Relaxed structures: Pm-3m NbRh3(111) on P63/mmc Tl(0001)

3 cells of NbRh3(111) on 7 of Tl(0001), with [11-2] along [5-4-10]; the film is strained by −2.1% and −2.1% in the plane and +1.4% along its normal. The learned potential PET-MAD placed the film on the substrate, for up to three pairs of terminations. DFT then relaxed up to 6 Å on each side of the interface, with the rest of the substrate held and the rest of the film rigid, and the same atoms of each slab alone.

The interface (18 Nb, 54 Rh and 35 Tl atoms), relaxed in r2SCAN+rVV10:
107
Lattice="-1.7494 9.0903 0 -6.9977 -6.0602 0 0 0 38.4" pbc="T T F"
Tl -6.999 -2.022 6.767
Tl -3.5 -2.022 6.767
Tl -5.25 1.008 6.767
Tl -1.751 1.008 6.767
Tl -6.999 4.038 6.767
Tl -3.5 4.038 6.767
Tl -1.751 7.068 6.767
Tl -6.999 -4.044 9.576
Tl -5.249 -1.014 9.576
Tl -1.75 -1.014 9.576
Tl -6.999 2.016 9.576
Tl -3.5 2.016 9.576
Tl -5.249 5.046 9.576
Tl -1.75 5.046 9.576
Tl -6.998 -2.02 12.336
Tl -3.499 -2.02 12.336
Tl -5.248 1.01 12.336
Tl -1.749 1.01 12.336
Tl -6.998 4.04 12.336
Tl -3.499 4.04 12.336
Tl -1.749 7.07 12.336
Tl -5.145 -0.879 15.118
Tl -6.817 -3.954 15.216
Tl -1.596 -0.916 15.157
Tl -3.32 2.147 15.173
Tl -6.832 2.152 15.239
Tl -5.128 5.186 15.211
Tl -1.63 5.159 15.156
Tl -7.165 -2.144 17.901
Tl -3.632 -1.972 17.901
Tl -5.069 0.902 17.893
Tl -1.88 0.894 17.926
Tl -3.598 4.063 17.928
Tl -1.67 7.12 17.893
Tl -6.992 4.037 18.022
Rh -5.35 -3.449 20.377
Rh -4.494 -0.933 20.392
Rh -1.833 -0.475 20.391
Rh -3.579 1.594 20.35
Rh -7.98 3.068 20.42
Rh -5.323 3.598 20.377
Rh -7.08 -1.44 20.498
Rh -2.704 4.101 20.476
Rh -1.847 6.617 20.509
Nb -6.234 1.083 20.613
Nb -0.955 2.089 20.593
Nb -4.466 6.111 20.608
Nb -3.301 0.068 22.496
Nb -6.794 4.108 22.505
Nb -1.544 5.11 22.61
Rh -6.784 -2.967 22.716
Rh -4.178 -2.453 22.701
Rh -5.913 -0.44 22.719
Rh -0.673 0.564 22.693
Rh -7.678 1.584 22.737
Rh -5.038 2.094 22.688
Rh -2.426 2.584 22.702
Rh -4.173 4.599 22.711
Rh -3.301 7.141 22.712
Rh -6.504 -4.483 24.929
Rh -3.015 -1.441 24.934
Rh -4.752 0.577 24.931
Rh -2.137 1.074 24.931
Rh -6.505 2.6 24.935
Rh -1.261 3.601 24.943
Rh -5.638 5.119 24.932
Rh -3.01 5.626 24.942
Nb -5.631 -1.953 24.997
Rh -7.383 0.068 24.951
Nb -3.883 3.098 24.995
Nb -2.135 8.15 24.996
Rh -5.339 -3.468 27.18
Rh -7.089 -1.448 27.18
Rh -4.465 -0.943 27.18
Rh -1.841 -0.438 27.18
Nb -6.214 1.077 27.18
Rh -3.59 1.583 27.18
Nb -0.966 2.088 27.18
Rh -7.964 3.098 27.18
Rh -5.339 3.603 27.18
Rh -2.715 4.107 27.18
Nb -4.465 6.128 27.18
Rh -1.841 6.633 27.18
Rh -6.802 -2.963 29.417
Rh -4.172 -2.46 29.418
Rh -5.923 -0.434 29.418
Rh -0.675 0.576 29.418
Rh -7.671 1.581 29.418
Rh -5.052 2.087 29.417
Rh -2.423 2.591 29.418
Rh -4.174 4.616 29.418
Rh -3.303 7.137 29.417
Nb -3.301 0.07 29.529
Nb -6.8 4.111 29.529
Nb -1.552 5.121 29.529
Nb -5.629 -1.953 31.567
Nb -3.879 3.097 31.567
Nb -2.13 8.147 31.567
Rh -6.492 -4.476 31.662
Rh -3.015 -1.432 31.66
Rh -7.388 0.056 31.664
Rh -4.743 0.574 31.662
Rh -2.14 1.066 31.664
Rh -6.514 2.608 31.66
Rh -1.266 3.618 31.66
Rh -5.639 5.106 31.664
Rh -2.993 5.624 31.662

The strained slab of Pm-3m NbRh3(111) alone (18 Nb and 54 Rh atoms), relaxed in r2SCAN+rVV10:
72
Lattice="-1.7494 9.0903 0 -6.9977 -6.0602 0 0 0 25.6" pbc="T T F"
Rh -5.342 -3.466 7.194
Rh -7.104 -1.435 7.209
Rh -4.464 -0.931 7.194
Rh -1.856 -0.425 7.209
Rh -3.592 1.585 7.194
Rh -7.962 3.11 7.194
Rh -5.355 3.615 7.209
Rh -2.714 4.12 7.194
Rh -1.843 6.635 7.194
Nb -6.215 1.085 7.305
Nb -0.967 2.095 7.305
Nb -4.466 6.135 7.305
Nb -3.3 0.075 9.303
Nb -6.799 4.115 9.303
Nb -1.551 5.125 9.303
Rh -6.798 -2.956 9.444
Rh -4.171 -2.451 9.444
Rh -5.923 -0.43 9.444
Rh -0.675 0.58 9.444
Rh -7.67 1.589 9.444
Rh -5.049 2.094 9.444
Rh -2.421 2.599 9.444
Rh -4.173 4.62 9.444
Rh -3.299 7.145 9.444
Rh -6.507 -4.47 11.67
Nb -5.633 -1.945 11.713
Rh -3.013 -1.434 11.67
Rh -7.39 0.073 11.67
Rh -4.758 0.58 11.67
Rh -2.141 1.084 11.67
Rh -6.512 2.606 11.67
Nb -3.884 3.106 11.713
Rh -1.264 3.616 11.67
Rh -5.64 5.124 11.67
Rh -3.008 5.63 11.67
Nb -2.134 8.156 11.713
Rh -5.341 -3.46 13.915
Rh -7.09 -1.44 13.915
Rh -4.466 -0.935 13.915
Rh -1.842 -0.43 13.915
Nb -6.216 1.085 13.915
Rh -3.592 1.59 13.915
Nb -0.967 2.095 13.915
Rh -7.965 3.105 13.915
Rh -5.341 3.61 13.915
Rh -2.717 4.115 13.915
Nb -4.466 6.135 13.915
Rh -1.842 6.64 13.915
Rh -6.803 -2.956 16.151
Rh -4.173 -2.452 16.152
Rh -5.925 -0.426 16.152
Rh -0.677 0.584 16.152
Rh -7.672 1.588 16.152
Rh -5.054 2.095 16.151
Rh -2.424 2.598 16.152
Rh -4.175 4.624 16.152
Rh -3.304 7.145 16.151
Nb -3.303 0.078 16.263
Nb -6.802 4.118 16.263
Nb -1.553 5.128 16.263
Nb -5.63 -1.945 18.301
Nb -3.881 3.105 18.301
Nb -2.131 8.155 18.301
Rh -6.494 -4.468 18.396
Rh -3.017 -1.425 18.394
Rh -7.39 0.063 18.398
Rh -4.744 0.582 18.396
Rh -2.142 1.073 18.398
Rh -6.516 2.615 18.394
Rh -1.268 3.626 18.394
Rh -5.64 5.114 18.398
Rh -2.995 5.632 18.396
